Relaxed point defects in GeAs2SIn4 (I-4)

Each is one defect in a periodic cell, named by the atoms that it adds and removes. Nearby atoms may have rearranged, and its site needn't be the most stable one. Unless it was free, the lattice is the bulk crystal's, which may come from another functional.

One interstitial Ge atom (As12Ge7In24S6, charge -3, atomic moments summing to 0.6 μB), relaxed in r2SCAN+rVV10:
49
Lattice="3.047 -9.1409 -5.9882 3.047 9.1409 -5.9882 9.1409 -3.047 5.9882" pbc="T T T"
As 6.124 -3.083 -9.034
In 7.737 -1.58 -7.529
In 4.424 1.638 -7.462
In 4.553 -4.364 -7.327
As 6.279 0.131 -6.186
Ge 9.214 -3.101 -6.054
As 6.075 -6.061 -6.029
As 5.888 5.97 -5.921
As 11.976 0.181 -5.794
Ge 3.132 1.929 -5.142
In 4.686 -1.332 -4.695
In 4.47 -7.561 -4.564
In 7.665 -4.556 -4.569
In 13.8 -4.575 -4.621
In 7.802 1.679 -4.638
In 4.333 4.251 -4.568
In 10.408 -1.462 -4.454
As 9.242 -6.233 -3.315
S 5.921 -3.106 -3.212
S 12.188 -2.993 -3.167
As 3.237 0.162 -3.116
S 6.074 -9.018 -3.016
As 2.978 -6.009 -3.025
S 6.183 3.057 -2.983
As 9.053 6.183 -2.968
As 8.99 0.109 -2.93
S 11.688 -8.65 -2.407
In 10.692 -4.646 -1.782
In 7.273 -1.508 -1.716
In 1.648 -1.438 -1.552
In 7.657 -7.375 -1.529
In 11.24 1.1 -1.548
In 4.514 -4.56 -1.431
In 4.682 1.576 -1.444
In 7.756 4.479 -1.404
In 10.379 -10.59 -1.198
As 9.153 -2.915 -0.541
As 9.426 2.883 -0.152
Ge 6.256 -5.799 0.007
Ge 12.168 -5.838 -0.016
Ge 5.978 -0.081 0.023
Ge 9.953 -0.722 0.243
In 7.985 1.107 1.17
In 10.695 -7.407 1.427
In 7.824 -4.194 1.437
In 4.408 -1.542 1.473
In 9.633 -1.951 2.618
S 9.23 -5.853 2.879
Ge 9.146 -2.989 5.869

One interstitial As atom (As13Ge6In24S6, charge +1), relaxed in r2SCAN+rVV10:
49
Lattice="3.047 -9.1409 -5.9882 3.047 9.1409 -5.9882 9.1409 -3.047 5.9882" pbc="T T T"
As 6.061 -3.057 -8.975
S 9.115 0.029 -8.974
In 4.637 1.412 -7.624
In 7.659 -1.567 -7.469
In 4.59 -4.341 -7.218
As 6.09 -6.058 -5.958
Ge 9.151 -3.066 -6.015
Ge 15.201 -3.05 -5.979
As 6.16 0.043 -6.021
As 12.085 0.068 -5.912
As 5.977 5.928 -5.914
In 4.55 -7.643 -4.558
In 13.718 -4.612 -4.581
In 4.467 -1.336 -4.585
In 7.714 1.666 -4.617
In 7.645 -4.535 -4.53
In 10.522 -1.486 -4.522
In 4.335 4.385 -4.51
As 9.185 -6.201 -3.183
S 5.905 -3.062 -3.169
As 3.036 -6.072 -3.074
S 12.18 -3.06 -3.126
As 9.055 0.071 -3.011
S 6.097 3.066 -3.02
As 3.269 -0.059 -2.615
S 12.081 -8.949 -2.529
In 10.721 -4.69 -1.714
In 7.324 -1.515 -1.698
In 10.783 1.669 -1.687
In 7.634 -7.53 -1.52
In 4.539 -4.586 -1.502
In 7.633 4.576 -1.46
In 10.542 -10.672 -1.286
In 1.478 -1.578 -1.329
In 4.792 1.67 -1.266
As 9.097 -3.041 -0.452
Ge 12.183 -0.091 -0.347
Ge 6.18 -5.956 -0.084
As 9.167 2.966 -0.059
Ge 12.096 -5.912 0.053
Ge 6.058 -0.11 0.068
As 9.897 -0.819 0.152
In 10.67 -7.543 1.422
In 7.631 -4.355 1.353
In 7.763 1.272 1.407
In 4.45 -1.559 1.475
In 10.65 -1.543 2.426
S 9.188 -5.884 2.859
As 6.089 -2.986 3

One interstitial As atom (As13Ge6In24S6, charge +3), loosely relaxed in r2SCAN+rVV10:
49
Lattice="3.047 -9.1409 -5.9882 3.047 9.1409 -5.9882 9.1409 -3.047 5.9882" pbc="T T T"
As 6.039 3.015 -8.973
As 6.034 -2.978 -8.896
In 4.54 1.465 -7.471
In 4.504 -4.566 -7.442
In 7.685 -1.488 -7.43
As 6.028 -6.137 -6.005
Ge 9.117 -3.024 -5.942
As 12.191 0.01 -5.939
As 6.164 0.058 -5.929
As 6.028 5.99 -5.94
In 4.585 -1.608 -4.674
In 7.625 -4.63 -4.605
In 13.744 -4.579 -4.567
In 4.524 -7.672 -4.494
In 10.693 -1.585 -4.501
In 4.341 4.606 -4.478
In 7.627 1.675 -4.425
S 5.933 -3.267 -3.112
S 6.114 -9.111 -2.985
As 9.108 -6.078 -2.986
S 12.219 -3.08 -3.02
S 6.026 3.146 -2.997
As 9.227 0.013 -2.869
As 3.326 -0.176 -2.843
In 7.143 -1.623 -1.681
In 10.947 1.883 -1.634
In 10.683 -4.54 -1.538
In 10.704 -10.643 -1.412
In 7.625 -7.623 -1.434
In 4.501 -4.72 -1.384
In 1.569 -1.477 -1.36
In 4.654 1.612 -1.428
In 7.586 4.638 -1.432
As 9.448 -0.303 -0.351
Ge 12.118 -6.077 -0.075
As 9.173 -2.856 -0.113
Ge 12.055 -0.075 -0.081
Ge 12.181 -12.184 -0.003
Ge 6.169 -6.089 0.028
As 9.138 3.002 -0.046
Ge 6.052 0.022 0.056
In 10.729 -7.593 1.441
In 7.514 -4.39 1.435
In 4.515 -1.55 1.476
In 7.588 1.51 1.53
In 10.897 -1.753 1.766
S 9.289 -5.852 2.84
S 9.187 -0.057 2.968
As 6.071 -2.961 3.054

One interstitial As atom (As13Ge6In24S6, charge -1), loosely relaxed in r2SCAN+rVV10:
49
Lattice="3.047 -9.1409 -5.9882 3.047 9.1409 -5.9882 9.1409 -3.047 5.9882" pbc="T T T"
As 5.934 -2.841 -9.023
In 4.622 -4.564 -7.505
In 7.765 -1.715 -7.494
In 4.662 1.505 -7.415
As 6.175 -0.127 -6.068
As 6.161 -6.128 -6.041
Ge 3.084 -3.111 -6.022
Ge 9.317 -3.111 -5.975
As 12.143 0.002 -5.99
In 4.181 4.818 -4.842
In 7.603 1.568 -4.694
In 4.588 -7.611 -4.58
In 7.689 -4.547 -4.591
In 4.547 -1.55 -4.583
In 10.58 -1.486 -4.467
In 13.673 -4.273 -4.442
As 9.183 -6.116 -3.054
S 6.105 -3.054 -3.055
As 3.056 0.002 -3.052
S 6.103 -9.172 -3.018
As 3.053 -6.108 -3.037
As 9.03 0.037 -3.042
S 12.113 -2.937 -2.918
As 9.194 5.96 -2.863
S 5.289 4.459 -2.716
As 6.525 2.594 -2.552
In 10.658 1.456 -1.56
In 10.679 -10.644 -1.459
In 7.616 -7.594 -1.526
In 4.584 -4.566 -1.528
In 10.702 -4.649 -1.459
In 1.473 -1.454 -1.548
In 7.58 -1.527 -1.444
In 4.618 1.252 -1.32
In 7.916 4.392 -1.157
Ge 6.105 -6.077 -0.106
As 3.004 -3.012 -0.135
Ge 12.15 -0.071 -0.141
As 9.161 -3.086 -0.022
Ge 6.049 -0.25 0.193
As 9.442 2.895 0.286
In 10.678 -7.61 1.422
In 7.568 -4.597 1.42
In 10.692 -1.497 1.421
In 7.601 1.423 1.42
In 4.528 -1.756 1.614
S 9.121 -6.105 2.944
S 9.173 -0.034 2.995
Ge 9.149 -2.998 5.946

One interstitial As atom (As13Ge6In24S6, charge -3), loosely relaxed in r2SCAN+rVV10:
49
Lattice="3.047 -9.1409 -5.9882 3.047 9.1409 -5.9882 9.1409 -3.047 5.9882" pbc="T T T"
As 6.043 3.043 -8.986
As 6.257 -2.917 -8.913
In 4.572 -4.776 -7.835
In 7.746 -1.37 -7.44
In 4.492 1.543 -7.376
Ge 3.235 -3.159 -6.233
As 6.058 -6.134 -6.107
Ge 9.118 -2.941 -5.933
As 12.037 -0.091 -5.851
As 6.173 0.11 -5.948
Ge 3.089 3.209 -5.933
In 4.587 -1.594 -4.679
In 4.487 -7.613 -4.604
In 7.57 -4.545 -4.638
In 13.86 -4.503 -4.493
In 7.738 1.672 -4.48
In 4.641 4.719 -4.532
In 10.501 -1.486 -4.293
As 9.117 -6.17 -3.295
As 3.131 -0.073 -3.163
S 6.135 -9.033 -3.051
S 6.066 -3.09 -3.08
As 9.037 6.031 -3.123
S 12.238 -3.038 -2.99
S 6.075 3.094 -2.982
As 9.071 0.132 -2.804
S 11.114 -8.533 -2.25
In 10.681 -4.811 -1.656
In 7.733 -7.554 -1.506
In 4.632 -4.643 -1.49
In 1.621 -1.522 -1.544
In 4.555 1.413 -1.536
In 10.803 1.708 -1.47
In 7.527 4.696 -1.462
In 10.453 -10.814 -1.433
In 7.553 -1.622 -1.437
As 9.438 -2.991 -0.286
As 3.166 -3.009 -0.052
Ge 6.149 0.039 -0.065
Ge 6.23 -6.036 -0.021
As 9.169 3.236 -0.048
In 10.767 -7.619 1.262
In 7.806 -4.407 1.286
In 7.913 1.337 1.296
In 4.636 -1.392 1.43
As 10.426 0.178 1.679
In 9.693 -2.204 2.417
S 9.259 -6.059 2.834
Ge 9.156 -3.065 5.862

One interstitial As atom (As13Ge6In24S6, charge +2, atomic moments summing to 0.6 μB), loosely relaxed in r2SCAN+rVV10:
49
Lattice="3.047 -9.1409 -5.9882 3.047 9.1409 -5.9882 9.1409 -3.047 5.9882" pbc="T T T"
As 6.027 3.044 -8.97
As 6.027 -2.993 -8.902
S 9.109 0.059 -8.928
In 4.57 1.438 -7.481
In 4.507 -4.545 -7.398
In 7.658 -1.511 -7.41
As 6.043 -6.111 -5.988
Ge 15.213 -3.024 -5.962
Ge 9.116 -3.038 -5.947
As 6.155 0.048 -5.916
As 12.162 0.045 -5.925
As 5.996 6.004 -5.914
In 7.648 -4.632 -4.568
In 13.727 -4.567 -4.553
In 4.554 -1.572 -4.628
In 4.518 -7.631 -4.493
In 10.652 -1.555 -4.511
In 7.652 1.69 -4.468
In 4.348 4.568 -4.465
As 9.189 -6.181 -3.096
S 5.925 -3.252 -3.116
S 12.194 -3.068 -3.026
S 6.045 3.127 -2.988
As 9.169 0.003 -2.92
As 9.078 6.225 -2.924
As 3.298 -0.149 -2.799
In 7.188 -1.625 -1.668
In 10.921 1.843 -1.668
In 10.678 -4.619 -1.597
In 7.646 -7.563 -1.46
In 10.671 -10.626 -1.373
In 4.488 -4.676 -1.385
In 4.67 1.612 -1.38
In 7.593 4.631 -1.418
In 1.533 -1.47 -1.347
As 9.647 -0.494 -0.433
As 9.193 -2.932 -0.161
Ge 12.121 -0.09 -0.115
As 9.172 3.027 -0.063
Ge 12.121 -6.055 -0.049
Ge 6.178 -6.03 0.008
Ge 6.016 -0.046 0.045
In 7.496 -4.328 1.442
In 7.713 1.362 1.388
In 10.7 -7.555 1.453
In 4.441 -1.499 1.502
In 10.887 -1.705 1.807
S 9.258 -5.807 2.838
S 9.19 -0.056 3.058

One interstitial As atom (As13Ge6In24S6, charge -2, atomic moments summing to 0.5 μB), loosely relaxed in r2SCAN+rVV10:
49
Lattice="3.047 -9.1409 -5.9882 3.047 9.1409 -5.9882 9.1409 -3.047 5.9882" pbc="T T T"
As 6.243 -2.86 -8.976
As 6.029 3.023 -8.989
In 4.596 -4.685 -7.822
In 7.743 -1.357 -7.474
In 4.483 1.518 -7.384
Ge 3.215 -3.165 -6.177
As 6.051 -6.073 -6.097
Ge 9.114 -2.945 -5.991
As 6.134 0.062 -5.957
As 12.078 -0.123 -5.888
Ge 3.086 3.174 -5.923
In 4.506 -7.593 -4.615
In 7.568 -4.495 -4.628
In 13.806 -4.481 -4.558
In 4.581 -1.614 -4.649
In 7.677 1.587 -4.459
In 4.634 4.702 -4.54
In 10.512 -1.505 -4.361
As 9.101 -6.079 -3.236
S 6.145 -9.034 -3.082
As 3.172 -0.115 -3.057
S 6.086 -3.059 -3.028
S 12.201 -3.043 -2.989
S 6.086 3.103 -2.986
As 9.1 0.079 -2.824
S 11.136 -8.456 -2.246
In 10.699 -4.778 -1.581
In 10.566 -10.764 -1.501
In 7.758 -7.594 -1.524
In 4.641 -4.671 -1.51
In 1.63 -1.583 -1.491
In 4.563 1.495 -1.499
In 10.803 1.669 -1.474
In 7.567 4.716 -1.496
In 7.574 -1.576 -1.382
Ge 6.14 -6.189 -0.066
As 9.298 -3.093 -0.141
Ge 6.134 0.08 -0.056
As 9.157 3.216 -0.083
As 3.199 -3.055 -0.033
In 10.74 -7.634 1.286
In 7.65 -4.581 1.258
In 7.819 1.43 1.333
In 4.653 -1.402 1.409
As 10.402 0.29 1.669
In 9.935 -2.136 2.302
S 9.236 -6.051 2.852
As 6.07 -3.087 2.85
Ge 9.195 -3.06 5.849

One interstitial S atom (As12Ge6In24S7, charge +2), loosely relaxed in r2SCAN+rVV10:
49
Lattice="3.047 -9.1409 -5.9882 3.047 9.1409 -5.9882 9.1409 -3.047 5.9882" pbc="T T T"
As 6.071 -3.147 -9.005
S 9.049 -0.04 -8.941
In 4.542 1.503 -7.492
In 7.56 -1.607 -7.447
In 4.72 -4.547 -7.216
Ge 3.092 3.074 -6.065
Ge 9.079 -3.159 -6.042
As 6.048 -0.044 -6.018
Ge 3.102 -3.016 -5.913
As 6.086 -6.203 -5.735
In 10.764 -1.689 -4.754
In 7.555 1.585 -4.66
In 4.588 4.641 -4.681
In 4.345 -7.764 -4.495
In 13.555 -4.785 -4.536
In 7.655 -4.552 -4.419
In 4.557 -1.496 -4.429
In 10.774 -7.438 -3.727
As 9.299 0.009 -3.392
S 5.995 3.062 -3.144
As 3.022 -6.066 -2.992
S 12.152 -3.108 -3.029
S 6.174 -2.926 -2.933
As 3.077 0.075 -2.918
As 9.095 5.857 -2.837
As 9.047 -5.904 -2.633
In 7.97 -1.46 -1.705
In 10.729 1.352 -1.664
In 10.676 -10.742 -1.521
In 4.652 -4.554 -1.52
In 1.47 -1.457 -1.49
In 7.503 -7.686 -1.382
In 4.566 1.668 -1.422
In 7.461 4.358 -1.418
In 10.747 -4.421 -1.219
Ge 6.836 0.638 -0.587
As 9.208 -9.16 -0.096
As 3.131 -2.947 -0.105
As 8.77 2.459 -0.117
Ge 6.074 -6.058 -0.029
Ge 12.004 5.926 -0.012
As 9.142 -2.886 0.152
In 10.676 -7.587 1.438
In 7.57 -4.573 1.436
S 6.524 -0.392 1.449
In 10.784 -1.358 1.529
In 4.419 -1.739 1.791
S 9.136 -6.068 2.949
S 9.357 -0.001 3.261

One interstitial S atom (As12Ge6In24S7, charge -2), relaxed in r2SCAN+rVV10:
49
Lattice="3.047 -9.1409 -5.9882 3.047 9.1409 -5.9882 9.1409 -3.047 5.9882" pbc="T T T"
As 6.296 -3 -8.946
As 6.114 3.019 -8.913
In 4.53 -4.453 -7.482
In 7.767 -1.548 -7.38
In 4.553 1.566 -7.344
As 6.025 -6.082 -6.002
As 6.098 -0.054 -5.961
Ge 9.192 -3.132 -5.944
Ge 15.148 -3.108 -5.907
Ge 9.102 3.045 -5.919
Ge 3.1 -3.053 -5.799
In 10.712 -1.593 -4.553
In 4.559 4.603 -4.553
In 4.508 -7.651 -4.531
In 13.643 -4.704 -4.541
In 7.541 -4.537 -4.516
In 7.61 1.507 -4.509
In 4.549 -1.509 -4.398
S 12.178 -6.154 -3.118
As 9.148 -0.077 -3.072
S 6.02 3.014 -3.061
S 6.093 -9.127 -2.992
As 8.949 -6.088 -3
S 6.117 -2.999 -2.923
S 12.229 -2.878 -2.929
As 3.049 0.064 -2.935
In 10.711 1.45 -1.603
In 7.534 4.6 -1.624
In 10.756 -4.719 -1.484
In 10.675 -10.738 -1.443
In 7.522 -7.578 -1.438
In 4.618 -4.579 -1.441
In 1.469 -1.454 -1.439
In 7.663 -1.487 -1.406
In 4.591 1.557 -1.405
As 9.127 3.038 -0.383
As 9.141 -9.124 -0.023
As 9.201 -3.089 -0.039
As 3.063 -3.01 -0.041
Ge 6.147 0.062 -0.006
Ge 12.158 0.052 0.024
In 7.597 -4.546 1.432
In 4.601 -1.43 1.404
In 7.647 1.627 1.403
In 10.708 -7.643 1.505
In 10.672 -1.517 1.465
As 6.064 -2.989 2.931
S 9.165 -6.053 2.956
S 9.128 -0.213 3.019

One interstitial S atom (As12Ge6In24S7, charge +1, atomic moments summing to 0.6 μB), loosely relaxed in r2SCAN+rVV10:
49
Lattice="3.047 -9.1409 -5.9882 3.047 9.1409 -5.9882 9.1409 -3.047 5.9882" pbc="T T T"
As 6.094 -3.076 -9.022
S 9.071 -0.025 -8.937
In 4.548 1.523 -7.478
In 7.583 -1.598 -7.429
In 4.759 -4.513 -7.261
Ge 9.117 -3.128 -6.02
As 6.061 -0.029 -6.003
Ge 3.111 3.098 -6.041
Ge 3.112 -3.013 -5.949
As 6.1 -6.196 -5.781
In 10.798 -1.668 -4.722
In 13.469 -4.832 -4.604
In 7.579 1.57 -4.613
In 4.602 4.664 -4.646
In 4.374 -7.743 -4.517
In 7.669 -4.566 -4.456
In 4.539 -1.49 -4.448
In 10.751 -7.457 -3.739
As 9.304 -0.015 -3.339
S 6.002 3.06 -3.124
As 3.024 -6.066 -3.001
S 12.18 -3.075 -3.003
S 6.138 -2.997 -2.99
As 3.025 0.065 -2.956
As 9.107 5.853 -2.804
As 9.044 -5.899 -2.644
In 7.864 -1.502 -1.726
In 10.709 1.365 -1.615
In 10.727 -10.754 -1.496
In 4.637 -4.571 -1.513
In 1.453 -1.445 -1.471
In 7.512 -7.672 -1.368
In 4.539 1.599 -1.448
In 7.467 4.347 -1.386
In 10.744 -4.409 -1.235
Ge 6.799 0.6 -0.656
As 9.227 -9.154 -0.102
As 3.142 -2.935 -0.096
As 8.736 2.446 -0.075
Ge 6.065 -6.062 -0.009
As 9.117 -2.887 0.127
Ge 12.014 5.918 0.051
In 10.69 -7.57 1.426
In 7.57 -4.569 1.446
S 6.534 -0.403 1.414
In 10.754 -1.352 1.497
In 4.445 -1.738 1.806
S 9.132 -6.078 2.96
S 9.37 0.008 3.261

One interstitial S atom (As12Ge6In24S7, charge -1, atomic moments summing to 0.6 μB), relaxed in r2SCAN+rVV10:
49
Lattice="3.047 -9.1409 -5.9882 3.047 9.1409 -5.9882 9.1409 -3.047 5.9882" pbc="T T T"
As 6.32 -3.037 -8.92
In 4.556 -4.548 -7.521
In 7.79 -1.544 -7.388
In 4.578 1.609 -7.386
As 6.04 -6.107 -6.013
As 6.141 -0.005 -6.012
Ge 9.183 -3.097 -5.896
Ge 15.173 -3.096 -5.934
Ge 3.046 -3.038 -5.935
Ge 3.062 3.081 -5.93
Ge 9.09 3.056 -5.946
In 4.507 -7.646 -4.54
In 7.515 -4.522 -4.533
In 4.568 -1.495 -4.544
In 10.698 -1.549 -4.514
In 7.622 1.534 -4.497
In 4.613 4.581 -4.526
In 13.745 -4.646 -4.447
S 12.174 -6.141 -3.055
S 6.089 -9.13 -3.01
As 3.067 -6.066 -2.986
As 8.92 -6.084 -3.022
S 6.078 -2.978 -2.979
As 3.06 -0.002 -2.984
As 9.157 -0.017 -3.024
S 6.068 3.016 -2.995
As 9.093 6.094 -3.018
S 12.228 -2.87 -2.929
In 4.613 -4.557 -1.464
In 10.648 -4.633 -1.53
In 10.744 1.456 -1.522
In 7.553 4.586 -1.491
In 10.657 -10.758 -1.447
In 7.499 -7.579 -1.449
In 1.477 -1.48 -1.449
In 7.628 -1.472 -1.435
In 4.582 1.511 -1.436
As 9.184 3.041 -0.2
As 9.11 -9.14 -0.058
As 9.152 -3.062 -0.028
As 3.065 -3.018 -0.035
Ge 6.124 0.042 0.003
In 10.665 -7.644 1.429
In 7.58 -4.566 1.438
In 4.603 -1.466 1.432
In 10.694 -1.541 1.454
In 7.609 1.569 1.467
S 9.161 -6.075 2.953
S 9.125 -0.234 3.001

In in place of one Ge atom (As12Ge5In25S6, charge +1), relaxed in r2SCAN+rVV10:
48
Lattice="3.047 -9.1409 -5.9882 3.047 9.1409 -5.9882 9.1409 -3.047 5.9882" pbc="T T T"
In 6.076 -0.01 -11.816
As 6.057 -3.048 -8.945
S 9.244 -0.021 -8.883
In 4.541 -4.569 -7.406
In 7.644 -1.565 -7.44
In 4.585 1.545 -7.422
As 6.156 -6.061 -5.979
Ge 9.142 -3.041 -5.963
As 12.299 -0.106 -5.965
As 6.122 -0.013 -5.986
Ge 9.121 3.02 -6.002
As 5.967 6.167 -6.023
In 4.59 -1.583 -4.581
In 7.666 -4.535 -4.49
In 10.642 -1.548 -4.513
In 7.633 1.539 -4.513
In 4.482 4.573 -4.524
In 4.757 -7.623 -4.423
In 13.524 -4.575 -4.383
As 3.145 0.087 -3.12
As 9.018 6.03 -3.091
As 3.096 -6.113 -2.974
As 9.159 -6.106 -2.971
S 6.091 -3.047 -2.98
As 9.161 0.024 -2.989
S 6.087 3.089 -3.028
S 12.092 -3.025 -2.874
In 10.618 -10.749 -1.717
In 1.555 -1.409 -1.727
In 4.56 -4.554 -1.451
In 7.606 -1.492 -1.472
In 10.693 1.544 -1.458
In 4.619 1.556 -1.478
In 7.691 -7.619 -1.404
In 10.636 -4.599 -1.387
In 7.561 4.573 -1.424
Ge 12.17 -6.109 0.01
As 9.098 -3.041 0.024
Ge 6.068 -0.009 -0.04
Ge 12.199 0.026 -0.049
As 9.094 3.01 0.009
In 7.563 -4.613 1.426
In 4.53 -1.471 1.397
In 10.68 -1.462 1.383
In 7.545 1.478 1.436
In 10.743 -7.636 1.479
S 9.134 -6.096 2.936
S 9.139 -0.001 2.964

In in place of one Ge atom (As12Ge5In25S6, charge +3), loosely relaxed in r2SCAN+rVV10:
48
Lattice="3.047 -9.1409 -5.9882 3.047 9.1409 -5.9882 9.1409 -3.047 5.9882" pbc="T T T"
S 9.149 -0.092 -8.924
As 5.996 3.051 -8.9
As 6.185 -3.166 -8.755
In 4.478 -4.677 -7.361
In 7.693 -1.552 -7.292
In 4.531 1.554 -7.299
As 5.925 -6.351 -5.961
As 12.185 -0.207 -6
Ge 9.095 2.99 -6.034
Ge 3.038 3.126 -5.953
Ge 9.066 -3.177 -5.87
As 6.107 -0.007 -5.936
In 4.572 -1.633 -4.604
In 7.497 -4.733 -4.516
In 7.63 1.549 -4.48
In 4.562 4.584 -4.497
In 10.581 -1.651 -4.449
In 4.445 -7.762 -4.234
In 13.723 -4.64 -4.032
As 3.094 0.046 -3.161
As 9.139 -6.143 -2.993
S 6.078 -3.075 -3.012
As 9.197 0.048 -2.98
S 6.11 3.104 -2.992
S 12.168 -3.039 -2.844
In 10.477 -10.595 -1.9
In 1.629 -1.636 -1.872
In 7.631 -7.666 -1.465
In 4.58 -4.568 -1.496
In 7.619 -1.496 -1.525
In 4.584 1.507 -1.538
In 10.765 1.57 -1.482
In 7.577 4.702 -1.476
In 10.611 -4.622 -1.413
In 12.013 5.949 -0.176
Ge 6.198 0.126 -0.114
As 9.369 3.32 -0.068
Ge 12.135 -6.141 -0.02
As 2.973 -2.957 -0.043
As 9.109 -3.026 -0.028
In 7.57 -4.615 1.33
In 4.585 -1.33 1.292
In 7.686 1.699 1.338
In 10.681 -7.721 1.363
In 10.643 -1.458 1.378
As 5.942 -3.078 2.749
S 9.129 -6.153 2.817
S 9.095 0.044 2.896

In in place of one Ge atom (As12Ge5In25S6, charge +5), relaxed in r2SCAN+rVV10:
48
Lattice="3.047 -9.1409 -5.9882 3.047 9.1409 -5.9882 9.1409 -3.047 5.9882" pbc="T T T"
As 6.197 -3.084 -8.851
S 9.18 -0.01 -8.948
As 6.016 3.059 -8.85
In 4.519 -4.566 -7.355
In 7.638 -1.433 -7.353
In 4.517 1.481 -7.339
As 6.087 -6.19 -6.055
Ge 9.035 -3.076 -5.983
Ge 9.122 3.012 -5.996
As 12.177 -0.055 -5.861
As 6.077 0.014 -5.907
As 6.105 6.084 -5.86
In 7.58 -4.612 -4.519
In 4.57 -1.583 -4.516
In 10.562 -1.64 -4.518
In 7.634 1.557 -4.504
In 4.511 4.499 -4.5
In 4.812 -7.324 -4.162
In 13.416 -4.959 -4.059
As 3.072 0.082 -3.07
As 9.157 -6.079 -2.991
S 6.087 -3.065 -2.999
S 12.194 -3.043 -2.983
As 9.152 0.003 -3.038
S 6.091 3.054 -3.011
In 10.389 -10.282 -1.798
In 1.814 -1.618 -1.605
In 7.647 -1.546 -1.538
In 10.735 1.423 -1.526
In 4.658 1.468 -1.499
In 7.466 4.685 -1.529
In 7.667 -7.59 -1.42
In 10.669 -4.576 -1.441
In 4.633 -4.538 -1.426
In 11.119 5.102 -1.019
As 9.183 3.136 -0.171
Ge 6.21 0.005 -0.095
Ge 12.182 -6.052 -0.005
As 9.164 -3.022 -0.042
Ge 12.174 0.007 0.006
In 7.693 -4.647 1.308
In 10.781 -7.617 1.432
In 10.642 -1.474 1.414
In 4.619 -1.367 1.38
In 7.57 1.571 1.418
As 6.158 -3.106 2.901
S 9.195 -6.059 3
S 9.161 0.069 2.953

In in place of one Ge atom (As12Ge5In25S6, charge -1), loosely relaxed in r2SCAN+rVV10:
48
Lattice="3.047 -9.1409 -5.9882 3.047 9.1409 -5.9882 9.1409 -3.047 5.9882" pbc="T T T"
As 6.073 -3.072 -8.975
S 9.197 -0.023 -8.931
In 7.647 -1.569 -7.465
In 4.559 1.558 -7.456
In 4.549 -4.577 -7.441
As 6.115 -6.095 -5.991
Ge 9.148 -3.052 -5.998
As 6.103 -0.016 -6.024
As 12.168 -0.006 -6.005
Ge 9.125 3.028 -5.995
As 6.092 6.022 -6.018
In 7.643 -4.545 -4.552
In 4.542 -1.547 -4.585
In 4.616 -7.666 -4.5
In 13.628 -4.567 -4.467
In 10.63 -1.537 -4.542
In 7.621 1.532 -4.54
In 4.517 4.541 -4.544
S 12.147 2.951 -3.082
As 3.077 -6.099 -3.005
As 9.119 -6.102 -3.008
S 6.08 -3.053 -3.019
As 3.048 -0.035 -3.038
As 9.115 -0.012 -2.996
S 6.08 3.041 -3.01
S 12.1 -3.032 -2.929
In 10.691 -10.59 -1.552
In 4.604 -4.613 -1.466
In 1.498 -1.634 -1.545
In 7.564 -1.516 -1.461
In 4.561 1.491 -1.491
In 10.668 1.489 -1.458
In 7.599 4.592 -1.469
In 7.601 -7.594 -1.431
In 10.642 -4.616 -1.436
Ge 12.171 -6.122 -0.017
As 9.092 -3.074 0.003
Ge 6.022 -0.04 -0.029
Ge 12.17 -0.022 -0.012
As 9.094 3.012 -0.016
In 12.166 6.059 -0.045
In 10.693 -7.654 1.43
In 4.532 -1.546 1.432
In 10.67 -1.534 1.433
In 7.519 1.495 1.385
In 7.539 -4.601 1.465
S 9.142 0.076 2.89
As 6.062 -3.026 2.973

In in place of one Ge atom (As12Ge5In25S6, charge +2, atomic moments summing to 0.6 μB), relaxed in r2SCAN+rVV10:
48
Lattice="3.047 -9.1409 -5.9882 3.047 9.1409 -5.9882 9.1409 -3.047 5.9882" pbc="T T T"
As 6.106 -3.115 -8.874
S 9.193 -0.052 -8.898
As 6.069 3.055 -8.901
In 4.495 -4.621 -7.404
In 7.645 -1.566 -7.385
In 4.542 1.524 -7.381
As 6.048 -6.189 -5.989
In 15.21 -3.076 -5.952
As 12.249 -0.172 -5.985
As 6.096 -0.023 -5.968
Ge 9.106 2.989 -6.016
Ge 9.094 -3.111 -5.937
In 4.567 -1.625 -4.598
In 7.581 -4.63 -4.508
In 10.608 -1.608 -4.496
In 7.619 1.528 -4.506
In 4.508 4.566 -4.529
In 4.629 -7.627 -4.297
In 13.625 -4.643 -4.277
As 3.106 0.055 -3.155
As 9.012 6.042 -3.159
As 9.137 -6.134 -2.991
S 6.073 -3.071 -2.998
As 9.164 0.014 -2.998
S 6.083 3.081 -3.023
S 12.133 -3.055 -2.892
In 1.563 -1.521 -1.806
In 7.602 -1.512 -1.507
In 4.591 1.516 -1.522
In 10.7 1.541 -1.481
In 7.556 4.622 -1.471
In 7.67 -7.655 -1.43
In 10.621 -4.618 -1.421
In 4.57 -4.547 -1.445
Ge 6.114 0.034 -0.086
Ge 12.136 -6.135 -0.013
As 2.931 -2.954 -0.03
As 9.098 -3.047 -0.012
Ge 12.181 0.042 -0.036
As 9.169 3.111 -0.042
In 10.71 -7.691 1.427
In 7.561 -4.626 1.377
In 10.655 -1.462 1.363
In 4.551 -1.409 1.357
In 7.589 1.556 1.38
S 9.118 -6.133 2.877
S 9.112 0.019 2.913
In 7.54 -1.568 4.196
